Relaxed structures: Ga2STe2

In Ga2STe2, a fraction x of the Ga atoms was replaced by Al. Every composition used one cell of 10 atoms with 4 of these sites, and the atoms and the lattice relaxed.

AlGa3S2Te4 (P1), relaxed in PBEsol (doubtful: two programs disagree under PBEsol):
10
Lattice="2.0511 -5.9532 2.8712 -2.0528 -5.9554 -2.8744 4.1025 -0.001 -5.7446" pbc="T T T"
Ga 4.099 -1.791 -5.748
S 2.047 -5.957 -4.202
Te 2.051 -10.097 -4.057
Te 2.045 -1.809 -4.05
Al 2.052 -7.728 -2.886
Ga 2.045 -4.165 -2.868
Te 0.003 -7.766 -1.187
Te -0.002 -4.157 -1.169
Ga 0.004 -10.124 -0.002
S 2.057 -5.954 1.532

AlGaSTe2 (Cc), relaxed in PBEsol (doubtful: two programs disagree under PBEsol):
{"group": "Cc", "cell": {"a": 7.074, "b": 11.92, "c": 7.074, "beta": 109.07}, "sites": [["Al", "4a", 0.2501, 0.3988, 0.5014], ["Ga", "4a", 0.2493, 0.0998, 0.4986], ["S", "4a", 0.1355, 0.2504, 0.6154], ["Te", "4a", 0.1467, 0.4032, 0.1046], ["Te", "4a", 0.147, 0.098, 0.1015]]}

Al3GaS2Te4 (P1), relaxed in PBEsol (doubtful: two programs disagree under PBEsol):
10
Lattice="2.0535 -5.9698 2.8831 -2.0526 -5.9704 -2.8851 4.107 -0.0013 -5.7688" pbc="T T T"
Ga 4.104 -10.152 -5.762
S 2.053 -5.97 -4.194
Te 2.049 -10.112 -4.075
Te 2.055 -1.84 -4.089
Al 2.051 -7.749 -2.892
Al 2.056 -4.194 -2.888
Te 0.001 -7.798 -1.194
Te 0.006 -4.141 -1.196
Al 0.004 -1.777 -0.008
S 2.054 -5.975 1.562
